Relaxed structures from a DFT study of gaseous AlMe3(NCMe); name: (acetonitrile)trimethylaluminium

They can include metastable forms and fragments. An ion may have rearranged or come apart. Learned potentials proposed many of the starting structures.

The neutral form of AlMe3(NCMe) (1 Al, 5 C, 12 H and 1 N atoms, singlet), relaxed in ωB97X-D3(BJ):
19
pbc="F F F"
Al 0.088 -0.842 0.681
C -1.771 -1.504 0.612
H -1.897 -2.393 1.257
H -2.075 -1.81 -0.405
H -2.502 -0.755 0.964
C 0.652 0.12 2.31
H -0.097 0.857 2.65
H 1.608 0.658 2.176
H 0.804 -0.583 3.15
C 1.461 -1.88 -0.285
H 1.705 -2.811 0.258
H 1.131 -2.183 -1.295
H 2.41 -1.326 -0.399
C -0.292 2.792 -2.255
C -0.176 1.661 -1.339
N -0.084 0.776 -0.621
H -1.282 2.776 -2.733
H 0.487 2.72 -3.027
H -0.169 3.731 -1.697

The cation of AlMe3(NCMe) (1 Al, 5 C, 12 H and 1 N atoms, charge +1, doublet), relaxed in ωB97X-D3(BJ):
19
pbc="F F F"
Al 0.484 0.829 -0.159
C -0.33 1.811 -1.608
H -1.101 2.49 -1.202
H 0.407 2.436 -2.137
H -0.82 1.161 -2.35
C 1.866 -0.601 -1.374
H 2.587 0.157 -1.7
H 1.132 -0.955 -2.106
H 2.161 -1.266 -0.554
C 1.639 1.223 1.337
H 2.52 1.806 1.026
H 1.996 0.32 1.857
H 1.089 1.833 2.075
C -2.615 -2.189 1.316
C -1.606 -1.267 0.822
N -0.811 -0.537 0.434
H -3.27 -2.492 0.485
H -3.21 -1.686 2.092
H -2.121 -3.074 1.744

The anion of AlMe3(NCMe) (1 Al, 5 C, 12 H and 1 N atoms, charge -1, doublet), relaxed in ωB97X-D3(BJ):
19
pbc="F F F"
Al 0.225 -0.521 0.57
C -1.387 -1.659 0.936
H -1.187 -2.409 1.726
H -1.706 -2.215 0.034
H -2.252 -1.055 1.27
C 0.74 0.593 2.158
H -0.099 1.225 2.508
H 1.583 1.27 1.924
H 1.055 -0.036 3.013
C 1.769 -1.624 -0.085
H 2.105 -2.354 0.677
H 1.504 -2.196 -0.994
H 2.641 -0.993 -0.342
C -0.983 2.307 -2.544
C -0.173 1.192 -1.897
N -0.299 0.711 -0.79
H -1.448 1.939 -3.473
H -0.315 3.138 -2.824
H -1.773 2.687 -1.865

The neutral form of AlMe2(NCMe) (1 Al, 4 C, 9 H and 1 N atoms, doublet), relaxed in ωB97X-D3(BJ):
15
pbc="F F F"
Al 0.234 0.922 0.048
C 0.107 1.933 -1.61
H 0.908 2.689 -1.682
H 0.17 1.288 -2.502
H -0.848 2.485 -1.664
C 0.238 1.719 1.824
H -0.694 2.282 2.008
H 1.065 2.441 1.937
H 0.336 0.967 2.623
C -0.421 -3.223 -0.184
C 0.511 -2.049 -0.147
N 0.321 -0.853 -0.066
H -0.189 -3.901 0.651
H -0.259 -3.791 -1.113
H -1.478 -2.908 -0.123

The cation of AlMe2(NCMe) (1 Al, 4 C, 9 H and 1 N atoms, charge +1, singlet), relaxed in ωB97X-D3(BJ):
15
pbc="F F F"
Al 1.002 -0.737 -0.126
C 2.051 -0.093 -1.592
H 2.953 -0.704 -1.751
H 1.47 -0.098 -2.53
H 2.375 0.948 -1.421
C 0.932 -2.1 1.218
H 1.798 -2.776 1.161
H 0.019 -2.711 1.116
H 0.911 -1.66 2.23
C -2.649 1.946 0.333
C -1.485 1.09 0.188
N -0.566 0.414 0.072
H -2.315 2.97 0.558
H -3.219 1.941 -0.609
H -3.278 1.569 1.153

The anion of AlMe2(NCMe) (1 Al, 4 C, 9 H and 1 N atoms, charge -1, singlet), relaxed in ωB97X-D3(BJ):
15
pbc="F F F"
Al 0.654 -0.358 0.011
C 1.965 -0.108 -1.458
H 1.858 -0.878 -2.244
H 1.842 0.879 -1.936
H 3.005 -0.176 -1.087
C 0.825 -2.05 1.033
H 0.652 -2.937 0.396
H 0.098 -2.088 1.862
H 1.836 -2.164 1.467
C -2.541 1.775 0.24
C -1.162 1.843 0.904
N -0.35 0.938 0.562
H -2.733 2.712 -0.313
H -2.626 0.905 -0.455
H -3.324 1.707 1.018
